Relaxed structures: I4/mcm Cr5B3(101) on Immm Na2PtO2(010)

3 cells of Cr5B3(101) on 3 of Na2PtO2(010), with [13-1] along [100]; the film is strained by +1.5% and −4.7% in the plane and +0.8% along its normal. The learned potential PET-MAD placed the film on the substrate, for up to three pairs of terminations. DFT then relaxed up to 6 Å on each side of the interface, with the rest of the substrate held and the rest of the film rigid, and the same atoms of each slab alone.

The interface (45 B, 75 Cr, 48 Na, 48 O and 24 Pt atoms), relaxed in r2SCAN+rVV10:
240
Lattice="-9.4078 0 0 -3.1359 -9.351 0 0 0 43.2" pbc="T T F"
Na -10.976 -7.538 7.037
Na -7.84 -7.538 7.037
Na -4.704 -7.538 7.037
O -9.408 -5.973 7.023
O -6.272 -5.973 7.023
O -3.136 -5.973 7.023
O -9.409 -3.376 7.017
O -6.273 -3.376 7.017
O -3.137 -3.376 7.017
Na -7.838 -1.811 7.041
Na -4.702 -1.811 7.041
Na -1.566 -1.811 7.041
Pt -7.842 -4.676 7.059
Pt -4.706 -4.676 7.059
Pt -1.57 -4.676 7.059
Pt -6.274 -0.002 9.219
Pt -3.138 -0.002 9.219
Pt -0.002 -0.002 9.219
O -10.979 -8.036 9.262
O -7.843 -8.036 9.262
O -4.707 -8.036 9.262
Na -9.412 -6.289 9.296
Na -6.276 -6.289 9.296
Na -3.14 -6.289 9.296
Na -9.407 -3.061 9.296
Na -6.271 -3.061 9.296
Na -3.135 -3.061 9.296
O -7.841 -1.317 9.262
O -4.705 -1.317 9.262
O -1.569 -1.317 9.262
Na -10.976 -7.705 11.551
Na -7.84 -7.705 11.551
Na -4.704 -7.705 11.551
O -9.408 -6 11.551
O -6.272 -6 11.551
O -3.136 -6 11.551
Pt -7.84 -4.676 11.551
Pt -4.704 -4.676 11.551
Pt -1.568 -4.676 11.551
O -9.408 -3.351 11.551
O -6.272 -3.351 11.551
O -3.136 -3.351 11.551
Na -7.84 -1.646 11.551
Na -4.704 -1.646 11.551
Na -1.568 -1.646 11.551
O -10.976 -8.026 13.82
O -7.84 -8.026 13.82
O -4.704 -8.026 13.82
Na -9.408 -6.321 13.82
Na -6.272 -6.321 13.82
Na -3.136 -6.321 13.82
Na -9.408 -3.03 13.82
Na -6.272 -3.03 13.82
Na -3.136 -3.03 13.82
O -7.84 -1.325 13.82
O -4.704 -1.325 13.82
O -1.568 -1.325 13.82
Pt -6.272 0 13.82
Pt -3.136 0 13.82
Pt 0 0 13.82
Na -10.976 -7.705 16.09
Na -7.84 -7.705 16.09
Na -4.704 -7.705 16.09
O -9.408 -6 16.09
O -6.272 -6 16.09
O -3.136 -6 16.09
Pt -7.84 -4.676 16.09
Pt -4.704 -4.676 16.09
Pt -1.568 -4.676 16.09
O -9.408 -3.351 16.09
O -6.272 -3.351 16.09
O -3.136 -3.351 16.09
Na -7.84 -1.646 16.09
Na -4.704 -1.646 16.09
Na -1.568 -1.646 16.09
O -10.988 -8.046 18.262
O -7.843 -8.043 18.334
Na -9.401 -6.314 18.326
Na -6.266 -3.046 18.349
O -7.849 -1.326 18.306
Pt -6.277 -0.011 18.322
O -4.711 -8.04 18.415
Na -6.268 -6.315 18.391
Na -3.171 -6.304 18.38
Na -9.427 -3.049 18.356
Na -3.146 -3.045 18.415
O -4.71 -1.327 18.404
O -1.577 -1.329 18.431
Pt -3.142 -0.011 18.403
Pt -0.013 -0.011 18.354
Na -11.003 -7.68 20.423
Na -7.843 -1.663 20.516
Na -7.838 -7.731 20.561
O -9.426 -6.019 20.583
Pt -7.858 -4.707 20.615
O -9.429 -3.381 20.619
O -6.289 -3.387 20.599
O -6.284 -6.021 20.719
O -3.159 -6.019 20.72
Pt -4.72 -4.699 20.687
Pt -1.585 -4.698 20.671
O -3.148 -3.366 20.746
Na -4.736 -1.668 20.736
Na -1.577 -1.667 20.726
Na -4.727 -7.721 20.76
O -10.993 -8.239 22.488
O -7.829 -8.273 22.729
O -7.919 -1.399 22.707
Na -9.377 -6.61 22.766
Na -6.53 -3.226 22.808
Pt -6.328 -0.162 22.815
Na -2.958 -6.424 22.995
Na -9.359 -3.109 22.956
Pt -9.374 -0.089 22.96
Na -3.165 -3.238 23.094
O -4.758 -8.104 23.176
O -4.808 -1.501 23.218
Pt -3.205 -0.155 23.192
Na -6.387 -6.404 23.256
O -1.502 -1.422 23.508
Cr -4.513 -8.244 25.048
Cr -5.362 -1.948 25.034
B -1.232 -1.279 24.967
Cr -9.818 -5.122 25.245
B -5.402 -4.114 25.171
B -9.629 -7.235 25.285
Cr -7.412 -3.837 25.829
Cr -9.029 -0.022 25.832
Cr -11.587 -6.921 25.917
Cr -7.961 -6.193 25.922
Cr -3.15 -0.669 25.904
Cr -3.978 -5.571 26.05
Cr -3.753 -3.099 25.954
Cr -8.202 -8.689 26.073
B -10.269 -8.583 26.129
B -6.035 -5.462 26.055
Cr -9.233 -2.525 26.094
B -1.861 -2.355 26.177
Cr -5.905 -7.53 26.674
Cr -6.939 -1.331 26.678
Cr -1.728 -4.435 26.759
B -3.817 -7.623 27.086
B -9.015 -4.505 27.132
B -4.841 -1.378 27.071
Cr -5.519 -3.542 27.343
Cr -9.691 -6.666 27.419
Cr -1.325 -0.415 27.35
B -7.766 -7.465 27.679
B -3.601 -4.35 27.701
B -8.807 -1.227 27.651
Cr -11.509 -8.558 28.087
Cr -7.321 -5.432 28.11
Cr -3.149 -2.304 28.133
Cr -9.207 -8.93 28.184
Cr -5.04 -5.792 28.216
Cr -10.267 -2.653 28.244
Cr -6.866 -9.315 28.361
Cr -2.697 -6.207 28.366
Cr -7.913 -3.085 28.36
B -6.427 -7.267 28.783
B -2.254 -4.143 28.809
B -7.473 -1.033 28.767
Cr -4.532 -8.124 29.117
Cr -9.765 -5.004 29.129
Cr -5.579 -1.885 29.117
B -10.426 -7.125 29.441
B -6.236 -4.002 29.424
B -2.051 -0.885 29.427
Cr -8.291 -7.243 29.75
Cr -9.329 -0.999 29.738
Cr -4.114 -4.123 29.753
B -5.029 -0.041 30.047
B -3.984 -6.277 30.055
B -9.204 -3.157 30.057
Cr -10.17 -9.111 30.503
Cr -5.989 -5.994 30.503
Cr -1.808 -2.877 30.503
Cr -6.396 -8.45 30.631
Cr -2.215 -5.333 30.631
Cr -7.442 -2.216 30.631
Cr -2.624 -7.787 30.76
Cr -7.851 -4.67 30.76
Cr -3.669 -1.553 30.76
B -4.634 -7.507 31.198
B -9.861 -4.39 31.198
B -5.68 -1.273 31.198
Cr -9.733 -6.547 31.486
Cr -5.552 -3.43 31.486
Cr -1.371 -0.313 31.486
B -7.608 -6.639 31.828
B -3.426 -3.522 31.828
B -8.653 -0.405 31.828
Cr -8.267 -8.774 32.137
Cr -4.086 -5.657 32.137
Cr -9.312 -2.54 32.137
B -11.584 -6.514 32.443
B -7.402 -3.397 32.443
B -3.221 -0.28 32.443
Cr -5.936 -7.572 32.881
Cr -1.754 -4.455 32.881
Cr -6.981 -1.338 32.881
Cr -3.582 -7.97 33.007
Cr -8.809 -4.853 33.007
Cr -4.627 -1.736 33.007
Cr -10.685 -8.341 33.149
Cr -6.504 -5.224 33.149
Cr -2.322 -2.107 33.149
B -10.245 -6.307 33.567
B -6.064 -3.19 33.567
B -1.883 -0.073 33.567
Cr -8.343 -7.12 33.867
Cr -4.162 -4.002 33.867
Cr -9.388 -0.885 33.867
B -9.022 -9.247 34.193
B -4.841 -6.13 34.193
B -10.067 -3.013 34.193
Cr -6.909 -9.346 34.489
Cr -2.728 -6.229 34.489
Cr -7.954 -3.112 34.489
B -11.944 -8.368 34.949
B -7.762 -5.251 34.949
B -3.581 -2.134 34.949
Cr -4.569 -8.148 35.161
Cr -9.796 -5.031 35.161
Cr -5.614 -1.914 35.161
Cr -10.188 -7.388 35.499
Cr -6.437 -6.804 35.457
Cr -6.007 -4.271 35.499
Cr -2.256 -3.687 35.457
Cr -1.826 -1.154 35.499
Cr -7.482 -0.57 35.457
B -8.406 -6.487 35.951
B -4.225 -3.37 35.951
B -9.452 -0.253 35.951
Cr -8.227 -8.563 36.135
Cr -4.046 -5.446 36.135
Cr -9.272 -2.329 36.135
B -6.148 -8.688 36.304
B -1.966 -5.571 36.304
B -7.193 -2.454 36.304

The strained slab of I4/mcm Cr5B3(101) alone (45 B and 75 Cr atoms), relaxed in r2SCAN+rVV10:
120
Lattice="-9.4078 0 0 -3.1359 -9.351 0 0 0 25.6" pbc="T T F"
Cr -4.604 -8.22 7.209
Cr -9.831 -5.103 7.209
Cr -5.649 -1.986 7.209
B -9.637 -7.244 7.255
B -5.456 -4.127 7.256
B -1.275 -1.01 7.256
Cr -12.167 -9.302 7.935
Cr -11.605 -6.925 7.926
Cr -7.985 -6.185 7.935
Cr -7.424 -3.808 7.926
Cr -3.804 -3.068 7.935
Cr -3.243 -0.691 7.926
Cr -8.201 -8.691 8.118
B -10.253 -8.581 8.117
Cr -4.019 -5.574 8.118
B -6.072 -5.464 8.118
Cr -9.246 -2.457 8.118
B -1.89 -2.347 8.117
Cr -5.924 -7.534 8.757
Cr -1.743 -4.417 8.757
Cr -6.969 -1.3 8.757
B -3.833 -7.599 9.14
B -9.06 -4.482 9.14
B -4.878 -1.365 9.14
Cr -9.72 -6.641 9.42
Cr -5.539 -3.523 9.42
Cr -1.358 -0.406 9.42
B -7.8 -7.437 9.719
B -3.619 -4.32 9.719
B -8.845 -1.203 9.719
Cr -11.545 -8.522 10.151
Cr -7.364 -5.405 10.151
Cr -3.183 -2.288 10.151
Cr -9.252 -8.876 10.263
Cr -5.07 -5.759 10.263
Cr -0.889 -2.642 10.263
Cr -6.907 -9.297 10.414
Cr -2.726 -6.18 10.414
Cr -7.952 -3.063 10.414
B -6.463 -7.237 10.836
B -2.282 -4.12 10.836
B -7.508 -1.003 10.836
Cr -4.568 -8.095 11.172
Cr -9.795 -4.978 11.172
Cr -5.614 -1.861 11.172
B -10.451 -7.097 11.476
B -6.27 -3.98 11.476
B -2.089 -0.863 11.476
Cr -8.323 -7.209 11.792
Cr -4.142 -4.092 11.792
Cr -9.369 -0.975 11.792
B -4.016 -6.248 12.1
B -9.243 -3.131 12.1
B -5.062 -0.014 12.1
Cr -10.203 -9.085 12.55
Cr -6.021 -5.967 12.55
Cr -1.84 -2.85 12.55
Cr -6.429 -8.423 12.678
Cr -2.248 -5.306 12.678
Cr -7.474 -2.189 12.678
Cr -2.657 -7.761 12.807
Cr -7.883 -4.644 12.807
Cr -3.702 -1.527 12.807
B -4.667 -7.481 13.245
B -9.894 -4.364 13.245
B -5.712 -1.247 13.245
Cr -9.766 -6.521 13.533
Cr -5.584 -3.404 13.533
Cr -1.403 -0.287 13.533
B -7.64 -6.612 13.876
B -3.459 -3.495 13.876
B -8.686 -0.378 13.876
Cr -8.3 -8.748 14.184
Cr -4.118 -5.631 14.184
Cr -9.345 -2.514 14.184
B -2.209 -6.488 14.489
B -7.435 -3.371 14.489
B -3.254 -0.254 14.489
Cr -5.968 -7.545 14.928
Cr -1.787 -4.428 14.928
Cr -7.014 -1.311 14.928
Cr -3.615 -7.944 15.054
Cr -8.841 -4.827 15.054
Cr -4.66 -1.709 15.054
Cr -10.717 -8.315 15.196
Cr -6.536 -5.198 15.196
Cr -2.355 -2.081 15.196
B -10.278 -6.28 15.614
B -6.096 -3.163 15.614
B -1.915 -0.046 15.614
Cr -8.375 -7.093 15.914
Cr -4.194 -3.976 15.914
Cr -9.421 -0.859 15.914
B -9.055 -9.22 16.24
B -4.873 -6.103 16.24
B -10.1 -2.986 16.24
Cr -6.942 -9.319 16.536
Cr -2.76 -6.202 16.536
Cr -7.987 -3.085 16.536
B -11.976 -8.341 16.996
B -7.795 -5.224 16.996
B -3.614 -2.107 16.996
Cr -4.602 -8.122 17.208
Cr -9.828 -5.005 17.208
Cr -5.647 -1.888 17.208
Cr -10.221 -7.361 17.546
Cr -6.469 -6.778 17.504
Cr -6.04 -4.244 17.546
Cr -2.288 -3.661 17.504
Cr -1.858 -1.127 17.546
Cr -7.515 -0.544 17.504
B -8.439 -6.46 17.998
B -4.258 -3.343 17.998
B -0.077 -0.226 17.998
Cr -8.26 -8.536 18.182
Cr -4.078 -5.419 18.182
Cr -9.305 -2.302 18.182
B -6.18 -8.661 18.351
B -1.999 -5.544 18.351
B -7.226 -2.427 18.351
